Relaxed structures from a DFT study of a regular Si-O bond near the interface of monoclinic HfO2(001) on amorphous SiO2

They can include metastable forms and reference structures, such as a clean host or a free molecule. Learned potentials proposed many of the starting structures, and made any amorphous part.

A reaction's end (H2Hf50O178Si39), relaxed in r2SCAN:
269
Lattice="11.4649 0 0 0.1224 11.5557 0 0 0 26.6217" pbc="T T T"
O 10.493 1.83 0.105
O 0.537 4.073 0.053
O 2.884 8.634 0.093
O 7.94 8.834 0.118
O 3.45 11.311 0.09
O 1.174 6.725 0.203
O 6.15 4.155 0.302
O 2.78 2.287 0.512
O 9.652 5.288 0.539
O 0.591 9.303 0.513
O 7.453 0.245 0.624
Hf 5.678 11.398 0.693
O 5.461 7.005 0.758
Hf 3.55 6.773 0.955
Hf 9.998 9.011 0.98
Hf 0.781 2.226 1.224
Hf 7.758 4.486 1.24
Hf 9.124 0.781 1.404
Hf 4.727 3.184 1.387
Hf 0.138 5.576 1.586
Hf 2.41 10.091 1.552
Hf 6.827 7.981 1.683
O 1.193 0.306 1.776
O 8.31 2.682 1.807
O 3.613 4.891 1.752
O 5.858 9.721 1.892
O 10.636 7.348 2.004
O 5.476 1.44 2.363
O 10.133 10.684 2.4
O 0.918 3.765 2.545
O 7.753 6.158 2.465
O 3.295 8.348 2.57
O 10.817 1.741 2.742
O 8.619 8.663 2.727
O 6.298 4.015 2.824
O 1.684 6.267 2.822
O 3.863 10.962 2.777
O 3.549 2.847 3.234
O 10.336 5.111 3.239
O 8.146 0.553 3.287
O 1.252 9.73 3.276
O 5.893 7.573 3.502
Hf 7.147 2.289 3.69
Hf 2.624 4.612 3.702
Hf 9.499 6.964 3.714
Hf 0.34 11.553 3.657
Hf 4.84 9.344 3.751
Hf 3.978 1.048 4.032
Hf 1.779 7.926 4.133
Hf 8.672 10.296 4.1
Hf 10.864 3.347 4.159
Hf 6.324 5.681 4.178
O 1.942 0.782 4.409
O 8.859 3.034 4.507
O 4.326 5.383 4.479
O 6.659 10.025 4.457
O 11.233 7.551 4.565
O 5.871 1.308 5.036
O 10.554 10.544 5.048
O 1.316 3.628 5.104
O 8.228 5.921 5.12
O 3.655 8.24 5.164
O 11.155 1.462 5.34
O 6.605 3.774 5.391
O 2.069 6.071 5.421
O 8.954 8.38 5.376
O 4.377 10.718 5.35
O 3.601 2.036 5.911
O 1.368 8.963 5.925
O 8.285 11.29 5.931
O 10.504 4.371 5.968
O 5.962 6.58 6.06
Hf 1.597 1.728 6.291
Hf 10.856 8.61 6.346
Hf 6.284 10.951 6.3
Hf 8.484 4.048 6.354
Hf 3.933 6.346 6.385
Hf 9.91 0.409 6.712
Hf 5.324 2.74 6.723
Hf 3.113 9.642 6.749
Hf 0.781 5.052 6.792
Hf 7.707 7.337 6.793
O 2.141 11.434 7.041
O 8.974 2.227 7.133
O 4.373 4.524 7.148
O 6.717 9.112 7.101
O 11.32 6.845 7.234
O 10.886 10.267 7.646
O 6.215 1.037 7.66
O 1.66 3.341 7.716
O 8.583 5.643 7.776
O 4.011 7.943 7.775
O 4.785 10.508 7.935
O 0.104 1.28 7.952
O 7.022 3.618 8.003
O 9.357 8.184 8.035
O 2.451 5.906 8.051
O 8.832 0.074 8.523
O 2.013 9.286 8.512
O 4.287 2.423 8.552
O 11.162 4.698 8.63
O 6.674 7.025 8.691
Hf 7.917 1.865 8.909
Hf 5.671 8.795 8.949
Hf 1.092 11.101 8.879
Hf 3.331 4.201 8.989
Hf 10.238 6.504 9.072
Hf 4.707 0.585 9.288
Hf 0.166 2.882 9.378
Hf 7.106 5.199 9.448
Hf 9.385 9.823 9.357
Hf 2.505 7.542 9.464
O 2.709 0.239 9.669
O 7.397 9.529 9.723
O 9.64 2.43 9.874
O 5.103 4.881 9.878
O 0.534 7.097 9.92
O 11.265 10.114 10.208
O 6.596 0.827 10.254
O 2.029 3.163 10.31
O 8.976 5.372 10.411
O 4.44 7.721 10.408
O 0.462 0.978 10.546
O 7.338 3.28 10.546
O 5.139 10.22 10.516
O 2.841 5.59 10.65
O 9.69 7.914 10.729
O 4.321 1.592 11.081
O 2.118 8.836 11.111
O 8.97 10.947 11.138
O 11.254 3.853 11.268
Hf 2.315 1.189 11.533
O 6.732 6.1 11.523
Hf 9.22 3.617 11.602
Hf 7.062 10.448 11.602
Hf 4.723 5.9 11.664
Hf 0.122 8.249 11.706
Hf 6.133 2.179 11.797
Hf 10.752 11.527 11.835
Hf 3.862 9.449 11.909
Hf 1.558 4.576 12.04
Hf 8.435 7.028 12.37
O 7.523 8.744 12.366
O 3.032 11.127 12.363
O 4.988 3.82 12.485
O 1.461 6.869 12.562
O 10.998 9.827 12.716
O 9.638 1.649 12.802
O 7.211 0.655 12.883
O 2.529 2.863 12.856
O 3.997 7.7 13.022
O 0.704 0.652 13.141
O 7.599 3.063 13.064
O 9.35 4.928 13.109
O 5.468 10.482 13.09
O 10.502 7.057 13.155
O 3.264 5.375 13.283
O 4.768 1.562 13.623
Si 3.988 3.064 13.551
Si 2.699 6.87 13.595
Si 8.248 1.694 13.655
O 0.478 4.77 13.666
Si 10.592 5.58 13.946
H 6.059 5.504 14.065
Si 5.034 0.012 14.251
O 1.594 9.813 14.267
H 5.608 6.006 14.379
O 8.157 6.973 14.367
Si 0.845 11.29 14.463
O 3.882 3.501 15.058
O 2.266 7.386 15.073
O 3.942 10.968 15.095
O 10.798 11.055 15.053
O 8.203 1.659 15.279
O 6.143 0.218 15.396
Si 1.577 8.784 15.535
O 10.42 5.404 15.552
O 8.926 9.191 15.59
O 1.553 0.408 15.704
Si 8.256 7.706 15.778
O 11.485 8.648 15.931
Si 10.344 9.817 16.011
Si 6.89 1.363 16.239
Si 2.908 11.089 16.314
O 5.992 2.714 16.43
O 6.779 7.828 16.409
Si 4.598 3.558 16.491
O 2.408 9.577 16.695
O 4.781 5.132 16.788
O 9.079 6.963 16.994
Si 10.284 5.892 17.086
O 3.52 2.942 17.513
O 10.281 10.38 17.509
O 3.433 0.288 17.575
O 0.197 6.592 17.572
O 7.209 0.767 17.707
O 4.585 7.691 17.653
Si 6.095 8.301 17.779
Si 4.22 6.13 17.939
O 6.325 9.889 17.859
O 2.643 5.969 18.14
O 10.032 4.733 18.238
Si 3.084 1.659 18.377
O 1.508 1.661 18.703
Si 7.037 11.064 18.716
Si 1.235 6.387 18.786
Si 10.079 10.592 19.083
O 6.67 7.69 19.184
O 5.003 5.65 19.268
O 8.476 10.664 19.368
O 10.729 0.384 19.512
O 1.394 7.746 19.627
O 3.991 1.717 19.695
Si 10.73 4.408 19.7
O 0.668 5.22 19.748
Si 0.394 1.474 19.87
O 10.774 9.375 19.904
O 5.954 11.361 19.876
O 11.05 2.858 19.975
Si 6.165 6.431 20.065
O 7.41 5.458 20.337
Si 0.759 8.935 20.492
O 1.829 10.164 20.461
Si 4.838 0.779 20.693
O 9.817 4.864 20.959
O 1.201 1.034 21.231
O 5.866 1.711 21.506
O 5.486 6.823 21.495
O 3.695 0.003 21.58
Si 8.347 5.013 21.577
Si 2.209 11.263 21.607
O 5.234 4.19 21.98
O 0.577 8.488 22.044
O 7.763 3.593 22.164
Si 6.26 2.998 22.376
Si 5.042 5.692 22.568
O 8.306 6.185 22.722
O 1.722 10.619 23.038
O 3.548 5.822 23.104
Si 0.757 9.333 23.411
O 6.061 2.468 23.903
O 6.003 5.809 23.867
Si 7.39 6.589 24.016
O 10.779 9.799 23.95
O 10.125 0.688 24.33
O 7.104 8.152 24.273
O 11.242 2.971 24.415
O 1.704 4.68 24.358
O 8.28 10.395 24.5
O 3.531 1.419 24.587
Si 3.217 5.169 24.56
O 1.344 8.398 24.594
O 10.7 5.484 24.76
Si 9.808 10.751 24.803
Si 4.808 2.421 24.902
O 4.135 3.879 24.932
Si 0.331 4.348 25.065
Si 11.092 1.598 25.205
O 8.136 6.01 25.341
Si 7.271 9.404 25.305
O 1.126 1.051 25.668
O 3.453 6.215 25.711
O 5.939 10.192 25.723
Si 9.686 6.203 25.788
Si 2.759 1.08 25.977
O 10.138 7.715 26.005
Si 1.384 8.209 26.193
O 5.217 1.82 26.372
O 9.976 10.755 26.422

A reaction's end (H2Hf50O178Si39), relaxed in r2SCAN:
269
Lattice="11.4649 0 0 0.1224 11.5557 0 0 0 26.6217" pbc="T T T"
O 10.503 1.867 0.118
O 0.558 4.102 0.063
O 2.901 8.657 0.124
O 7.956 8.854 0.121
O 3.461 11.332 0.098
O 1.176 6.758 0.206
O 6.167 4.17 0.295
O 2.794 2.308 0.529
O 0.61 9.341 0.537
O 7.471 0.271 0.633
O 9.683 5.323 0.551
Hf 5.698 11.421 0.686
O 5.462 7.011 0.819
Hf 3.544 6.795 1.002
Hf 10.015 9.046 0.992
Hf 0.795 2.258 1.235
Hf 7.773 4.522 1.232
Hf 9.141 0.815 1.414
Hf 4.748 3.21 1.39
Hf 0.158 5.608 1.595
Hf 2.431 10.125 1.573
Hf 6.843 8.014 1.69
O 1.211 0.341 1.791
O 8.328 2.72 1.803
O 3.618 4.896 1.757
O 5.865 9.749 1.889
O 10.658 7.384 2.01
O 5.5 1.473 2.367
O 10.157 10.721 2.417
O 7.778 6.193 2.463
O 0.943 3.8 2.557
O 3.32 8.391 2.592
O 8.639 8.704 2.73
O 10.836 1.778 2.754
O 6.319 4.058 2.816
O 1.728 6.315 2.803
O 3.884 11.004 2.79
O 8.173 0.598 3.296
O 3.591 2.888 3.272
O 10.371 5.154 3.253
O 1.279 9.774 3.302
O 5.947 7.631 3.532
Hf 0.239 0.037 3.674
Hf 7.165 2.33 3.684
Hf 2.649 4.649 3.706
Hf 9.525 7.007 3.719
Hf 4.868 9.386 3.761
Hf 4 1.08 4.049
Hf 1.802 7.962 4.145
Hf 8.699 10.338 4.109
Hf 10.891 3.382 4.166
Hf 6.351 5.721 4.173
O 1.964 0.831 4.418
O 4.349 5.46 4.448
O 6.683 10.098 4.447
O 8.879 3.078 4.498
O 11.254 7.603 4.569
O 5.898 1.353 5.043
O 1.345 3.661 5.115
O 8.254 5.966 5.116
O 10.584 10.58 5.07
O 3.677 8.284 5.166
O 11.176 1.5 5.359
O 6.621 3.814 5.377
O 2.084 6.107 5.4
O 8.977 8.432 5.375
O 4.398 10.758 5.36
O 8.315 11.333 5.942
O 3.633 2.026 5.966
O 10.524 4.409 5.964
O 1.398 8.981 5.958
O 5.989 6.6 6.072
Hf 1.622 1.761 6.308
Hf 8.508 4.083 6.338
Hf 6.309 11.023 6.295
Hf 3.954 6.394 6.367
Hf 10.876 8.662 6.36
Hf 9.938 0.444 6.738
Hf 5.355 2.793 6.731
Hf 0.803 5.083 6.787
Hf 7.73 7.396 6.779
Hf 3.135 9.694 6.755
O 2.137 11.466 7.047
O 8.999 2.266 7.128
O 4.333 4.534 7.079
O 6.732 9.175 7.073
O 11.338 6.879 7.225
O 6.242 1.085 7.666
O 1.693 3.372 7.724
O 10.921 10.307 7.68
O 8.607 5.691 7.758
O 4.033 7.991 7.754
O 4.806 10.581 7.947
O 0.124 1.318 7.99
O 7.05 3.672 7.969
O 2.457 5.949 8.011
O 9.384 8.239 8.039
O 8.861 0.122 8.55
O 11.181 4.721 8.616
O 2.069 9.371 8.557
O 4.407 2.527 8.651
O 6.747 7.132 8.67
Hf 7.933 1.915 8.908
Hf 5.72 8.884 8.919
Hf 1.139 11.174 8.931
Hf 3.344 4.255 8.966
Hf 10.255 6.537 9.055
Hf 4.732 0.637 9.32
Hf 0.196 2.91 9.393
Hf 7.154 5.271 9.385
Hf 2.495 7.571 9.413
Hf 9.43 9.871 9.39
O 2.728 0.439 9.636
O 5.126 5.103 9.682
O 7.425 9.617 9.731
O 9.653 2.466 9.878
O 0.536 7.092 9.91
O 11.314 10.171 10.245
O 6.628 0.926 10.264
O 2.055 3.222 10.311
O 4.46 7.845 10.34
O 9.016 5.421 10.401
O 7.345 3.393 10.514
O 5.175 10.298 10.531
O 2.865 5.651 10.611
O 0.501 1.051 10.652
O 9.722 7.97 10.735
O 2.123 8.662 11.119
O 4.366 1.497 11.243
O 11.252 3.899 11.248
O 9.01 10.961 11.199
O 6.775 6.237 11.422
Hf 4.777 6.061 11.492
Hf 9.213 3.657 11.576
Hf 7.065 10.516 11.622
Hf 2.381 1.205 11.667
Hf 0.159 8.223 11.727
Hf 6.118 2.317 11.794
Hf 3.883 9.401 11.85
Hf 10.816 11.529 11.902
Hf 1.538 4.603 11.983
O 2.763 10.915 12.068
O 5.072 4.122 12.171
Hf 8.448 7.082 12.348
O 7.555 8.818 12.388
O 1.497 6.772 12.602
O 9.624 1.591 12.824
O 2.641 3.011 12.816
O 11.09 9.81 12.761
O 7.094 0.691 12.87
O 7.637 3.07 13.047
O 4.02 7.63 12.981
O 9.352 4.938 13.096
O 10.52 7.041 13.15
O 5.295 10.326 13.182
O 0.767 0.605 13.302
O 3.366 5.306 13.277
Si 4.067 3.614 13.411
H 5.021 2.367 13.466
Si 8.209 1.657 13.622
Si 2.757 6.797 13.603
O 0.479 4.713 13.652
Si 10.609 5.552 13.931
O 3.681 0.76 14.059
O 8.057 6.932 14.319
O 1.666 9.629 14.329
Si 0.925 11.116 14.53
Si 4.865 11.138 14.512
H 3.03 1 14.737
O 4.1 3.73 14.998
O 2.308 7.213 15.1
O 8.149 1.529 15.236
O 10.899 10.915 15.177
O 5.949 0.239 15.336
O 10.425 5.39 15.537
Si 1.487 8.543 15.549
O 8.856 9.139 15.531
O 4.104 10.21 15.605
Si 8.166 7.657 15.734
O 11.358 8.38 15.724
O 1.749 0.129 15.769
Si 10.322 9.624 15.984
Si 6.832 1.269 16.188
O 6.699 7.801 16.378
O 6.041 2.661 16.452
Si 4.619 3.437 16.475
Si 2.879 10.651 16.571
O 8.991 6.905 16.943
O 2.087 9.263 16.888
O 4.762 4.908 17.104
Si 10.218 5.863 17.065
O 3.47 2.524 17.159
O 10.298 10.012 17.535
O 7.19 0.627 17.624
O 0.096 6.588 17.621
O 4.522 7.569 17.646
Si 6.013 8.224 17.764
O 3.402 11.486 17.839
O 6.208 9.815 17.887
O 2.544 5.895 18.144
Si 4.133 6.04 18.064
O 9.952 4.682 18.189
Si 3.016 1.478 18.296
O 1.448 1.642 18.62
Si 6.993 10.984 18.686
Si 1.146 6.313 18.813
Si 10.043 10.44 19.057
O 6.617 7.628 19.162
O 10.697 0.271 19.339
O 8.437 10.553 19.308
O 4.816 5.728 19.49
O 3.971 1.742 19.563
Si 10.639 4.318 19.646
O 0.592 5.096 19.716
O 1.317 7.633 19.708
Si 0.311 1.395 19.756
O 10.917 2.75 19.876
O 5.954 11.395 19.854
O 10.714 9.311 20.012
Si 6.107 6.446 20.136
O 7.337 5.434 20.348
O 1.794 10.076 20.444
Si 0.715 8.858 20.544
Si 4.787 0.813 20.608
O 9.751 4.795 20.913
O 1.104 0.962 21.125
O 3.629 0.029 21.467
O 5.756 1.77 21.458
Si 2.157 11.233 21.536
Si 8.299 4.979 21.565
O 5.557 6.893 21.604
O 5.217 4.247 22.03
O 7.724 3.558 22.148
O 0.574 8.45 22.106
Si 6.207 3.009 22.365
Si 5.06 5.745 22.64
O 8.297 6.143 22.721
O 1.711 10.634 22.999
O 3.563 5.894 23.16
Si 0.766 9.352 23.431
O 6.035 2.446 23.882
O 6.018 5.822 23.942
Si 7.416 6.593 24.028
O 10.793 9.83 23.971
O 10.134 0.721 24.343
O 7.152 8.165 24.267
O 11.253 3.002 24.427
O 1.724 4.699 24.368
O 8.295 10.424 24.508
O 3.519 1.44 24.597
Si 3.23 5.198 24.595
O 1.376 8.452 24.623
O 10.729 5.523 24.77
Si 9.82 10.784 24.817
Si 4.802 2.433 24.903
O 4.148 3.899 24.94
Si 0.35 4.377 25.076
Si 11.1 1.63 25.219
Si 7.292 9.419 25.303
O 8.17 6.032 25.355
O 1.13 1.077 25.688
O 5.958 10.205 25.722
O 3.462 6.223 25.762
Si 9.719 6.239 25.802
Si 2.763 1.102 25.994
O 10.16 7.755 26.014
Si 1.402 8.246 26.218
O 5.225 1.837 26.371
O 9.99 10.79 26.436

A reaction's end (H2Hf50O178Si39), relaxed in r2SCAN:
269
Lattice="11.4649 0 0 0.1224 11.5557 0 0 0 26.6217" pbc="T T T"
O 10.49 1.838 0.102
O 0.532 4.083 0.051
O 2.878 8.646 0.089
O 7.936 8.842 0.115
O 3.447 11.322 0.088
O 1.17 6.735 0.201
O 6.146 4.166 0.301
O 2.776 2.297 0.51
O 9.646 5.298 0.535
O 0.586 9.313 0.511
O 7.449 0.255 0.623
Hf 5.674 11.407 0.69
O 5.457 7.016 0.755
Hf 3.546 6.784 0.95
Hf 9.993 9.02 0.977
Hf 0.777 2.236 1.222
Hf 7.755 4.496 1.239
Hf 9.12 0.791 1.402
Hf 4.723 3.196 1.386
Hf 2.405 10.101 1.549
Hf 0.133 5.587 1.584
O 3.608 4.902 1.75
Hf 6.822 7.991 1.681
O 1.188 0.316 1.774
O 8.306 2.692 1.806
O 5.854 9.731 1.891
O 10.631 7.358 2.002
O 5.472 1.45 2.364
O 10.129 10.694 2.399
O 0.913 3.776 2.543
O 7.748 6.168 2.464
O 3.29 8.358 2.566
O 10.812 1.751 2.74
O 8.614 8.673 2.725
O 6.294 4.026 2.823
O 1.677 6.278 2.821
O 3.858 10.972 2.775
O 3.544 2.858 3.232
O 10.33 5.121 3.236
O 8.142 0.563 3.286
O 1.248 9.74 3.273
O 5.889 7.584 3.499
Hf 0.213 0.007 3.655
Hf 7.143 2.299 3.688
Hf 2.619 4.623 3.7
Hf 9.495 6.975 3.713
Hf 4.836 9.355 3.749
Hf 3.974 1.058 4.029
Hf 1.774 7.937 4.131
Hf 8.668 10.306 4.099
Hf 10.86 3.357 4.157
Hf 6.319 5.691 4.176
O 1.937 0.792 4.407
O 8.855 3.044 4.505
O 4.322 5.395 4.476
O 6.655 10.036 4.457
O 11.228 7.561 4.564
O 5.867 1.318 5.036
O 10.55 10.555 5.047
O 1.311 3.64 5.102
O 8.223 5.931 5.119
O 3.65 8.251 5.16
O 11.15 1.472 5.34
O 4.373 10.729 5.349
O 6.601 3.785 5.389
O 2.064 6.082 5.418
O 8.95 8.39 5.376
O 3.596 2.047 5.908
O 1.364 8.974 5.923
O 8.281 11.301 5.931
O 10.499 4.383 5.966
O 5.958 6.591 6.058
Hf 1.592 1.739 6.288
Hf 10.852 8.621 6.345
Hf 6.28 10.962 6.299
Hf 8.48 4.058 6.351
Hf 3.928 6.358 6.382
Hf 9.906 0.419 6.712
Hf 5.319 2.75 6.719
Hf 3.109 9.654 6.746
Hf 0.776 5.064 6.79
Hf 7.703 7.347 6.792
O 2.138 11.447 7.04
O 8.97 2.238 7.132
O 4.366 4.533 7.141
O 6.714 9.123 7.1
O 11.317 6.857 7.236
O 10.883 10.277 7.646
O 6.213 1.049 7.66
O 1.655 3.353 7.714
O 8.579 5.653 7.774
O 4.007 7.956 7.77
O 4.782 10.521 7.935
O 0.101 1.292 7.953
O 7.018 3.628 8
O 2.447 5.919 8.047
O 9.352 8.195 8.035
O 8.83 0.084 8.524
O 4.281 2.432 8.546
O 2.009 9.3 8.511
O 11.158 4.709 8.629
O 6.67 7.035 8.69
Hf 7.913 1.875 8.909
Hf 5.669 8.808 8.946
Hf 1.09 11.115 8.88
Hf 3.323 4.209 8.981
Hf 10.233 6.516 9.074
Hf 4.706 0.598 9.289
Hf 0.163 2.894 9.377
Hf 7.103 5.206 9.442
Hf 9.384 9.832 9.359
Hf 2.498 7.556 9.459
O 2.708 0.252 9.67
O 7.395 9.539 9.724
O 9.639 2.442 9.872
O 5.096 4.891 9.866
O 0.532 7.104 9.923
O 11.265 10.126 10.207
O 6.594 0.838 10.256
O 2.026 3.174 10.308
O 8.967 5.383 10.41
O 4.433 7.732 10.398
O 0.462 0.991 10.549
O 7.334 3.293 10.543
O 5.138 10.23 10.516
O 2.831 5.599 10.645
O 9.69 7.921 10.729
O 4.32 1.616 11.078
O 2.115 8.842 11.113
O 8.972 10.955 11.141
O 11.256 3.866 11.268
Hf 2.316 1.206 11.534
O 6.715 6.111 11.528
Hf 9.217 3.625 11.599
Hf 4.71 5.916 11.64
Hf 7.062 10.459 11.605
Hf 0.118 8.253 11.712
Hf 6.134 2.192 11.802
Hf 10.755 11.534 11.837
Hf 3.859 9.463 11.907
Hf 1.557 4.589 12.041
Hf 8.416 7.027 12.377
O 7.526 8.755 12.37
O 3.032 11.142 12.36
O 5.008 3.847 12.5
O 1.466 6.878 12.576
O 11.006 9.835 12.716
O 9.644 1.655 12.801
O 7.214 0.664 12.884
O 2.538 2.885 12.853
O 4.01 7.711 13.014
O 0.705 0.661 13.147
O 7.611 3.07 13.058
O 9.355 4.936 13.099
O 5.466 10.499 13.09
O 10.488 7.073 13.168
O 3.287 5.391 13.284
O 4.775 1.582 13.617
Si 3.996 3.089 13.553
Si 2.716 6.884 13.6
Si 8.254 1.701 13.654
O 0.479 4.784 13.671
Si 10.589 5.59 13.944
Si 5.036 0.033 14.249
O 1.603 9.824 14.269
O 8.085 6.936 14.36
Si 0.844 11.296 14.468
O 3.876 3.503 15.066
O 2.291 7.402 15.078
O 3.939 11 15.093
O 10.796 11.048 15.054
O 8.21 1.668 15.278
O 6.144 0.238 15.396
O 10.4 5.414 15.544
Si 1.595 8.796 15.539
O 8.942 9.149 15.53
O 1.543 0.415 15.715
Si 8.23 7.689 15.761
O 11.504 8.648 15.933
H 0.774 3.562 15.969
Si 10.34 9.794 15.991
Si 6.895 1.382 16.238
Si 2.911 11.111 16.318
O 6.006 2.741 16.421
O 6.766 7.861 16.405
H 0.8 3.091 16.543
Si 4.611 3.582 16.489
O 2.422 9.595 16.699
O 4.785 5.162 16.764
O 9.05 6.95 16.984
Si 10.262 5.888 17.082
O 3.555 2.97 17.535
O 10.227 10.34 17.492
O 3.437 0.315 17.575
O 0.173 6.59 17.569
O 7.206 0.787 17.709
O 4.577 7.714 17.655
Si 6.088 8.321 17.78
Si 4.214 6.149 17.922
O 6.324 9.908 17.865
O 2.635 5.985 18.119
O 10.01 4.729 18.232
Si 3.097 1.685 18.383
O 1.518 1.695 18.697
Si 7.035 11.084 18.72
Si 1.223 6.38 18.773
Si 10.07 10.589 19.066
O 4.995 5.659 19.25
O 6.665 7.699 19.179
O 8.473 10.689 19.377
O 10.748 0.378 19.452
O 1.373 7.733 19.627
O 3.987 1.73 19.712
Si 10.719 4.401 19.688
O 0.665 5.199 19.726
Si 0.392 1.477 19.848
O 10.766 9.38 19.898
O 5.95 11.377 19.88
O 11.028 2.848 19.964
Si 6.157 6.436 20.053
O 7.401 5.462 20.328
Si 0.747 8.93 20.487
O 1.826 10.152 20.455
Si 4.831 0.784 20.703
O 9.812 4.868 20.949
O 1.189 1.025 21.21
O 5.857 1.71 21.525
O 5.475 6.826 21.483
O 3.685 0 21.578
Si 8.341 5.02 21.567
Si 2.199 11.257 21.596
O 5.228 4.194 21.979
O 0.561 8.489 22.041
O 7.759 3.6 22.158
Si 6.257 3.006 22.38
Si 5.037 5.699 22.561
O 8.301 6.194 22.71
O 1.708 10.622 23.029
O 3.543 5.828 23.1
Si 0.745 9.337 23.406
O 6.064 2.488 23.912
O 5.999 5.821 23.858
O 10.769 9.805 23.948
Si 7.388 6.6 24.006
O 10.124 0.696 24.327
O 7.103 8.163 24.266
O 11.237 2.981 24.413
O 1.701 4.688 24.357
O 8.272 10.408 24.499
O 3.531 1.431 24.586
Si 3.213 5.179 24.558
O 1.335 8.406 24.59
O 10.698 5.495 24.757
Si 9.802 10.76 24.801
Si 4.807 2.434 24.904
O 4.131 3.891 24.936
Si 0.327 4.357 25.063
Si 11.089 1.607 25.203
O 8.133 6.021 25.33
Si 7.265 9.413 25.301
O 1.124 1.061 25.664
O 3.448 6.229 25.706
O 5.934 10.2 25.722
Si 9.681 6.213 25.783
Si 2.757 1.092 25.974
O 10.134 7.724 26.004
Si 1.379 8.219 26.19
O 5.214 1.831 26.374
O 9.971 10.765 26.419
